Relaxed crystal structures

Cs3Pt (Pnma), relaxed in r2SCAN:
{"group": "Pnma", "cell": {"a": 9.173, "b": 11.474, "c": 7.967}, "sites": [["Cs", "4c", 0.0599, 0.25, 0.8456], ["Cs", "8d", 0.1607, 0.0731, 0.3253], ["Pt", "4c", 0.888, 0.25, 0.4606]]}

Pd3Pt (Pm-3m), relaxed in r2SCAN:
{"group": "Pm-3m", "cell": {"a": 3.916}, "sites": [["Pd", "3c", 0, 0.5, 0.5], ["Pt", "1a", 0, 0, 0]]}

PtAu3 (P63/mmc), relaxed in r2SCAN:
{"group": "P6_3/mmc", "cell": {"a": 5.727, "c": 4.772}, "sites": [["Au", "6h", 0.832, 0.664, 0.25], ["Pt", "2c", "1/3", "2/3", 0.25]]}

PtAu3 (I4/mmm), relaxed in r2SCAN:
{"group": "I4/mmm", "cell": {"a": 4.165, "c": 7.798}, "sites": [["Pt", "2a", 0, 0, 0], ["Au", "2b", 0, 0, 0.5], ["Au", "4d", 0, 0.5, 0.25]]}

Ba3Pt (Pnma), relaxed in r2SCAN:
{"group": "Pnma", "cell": {"a": 8.259, "b": 11.721, "c": 7.48}, "sites": [["Ba", "4c", 0.0631, 0.25, 0.8202], ["Ba", "8d", 0.1627, 0.0822, 0.3081], ["Pt", "4c", 0.8827, 0.25, 0.4403]]}

PtAu3 (R-3m), relaxed in r2SCAN:
{"group": "R-3m", "cell": {"a": 2.862, "c": 28.552}, "sites": [["Pt", "3a", 0, 0, 0], ["Au", "3b", 0, 0, 0.5], ["Au", "6c", 0, 0, 0.2515]]}
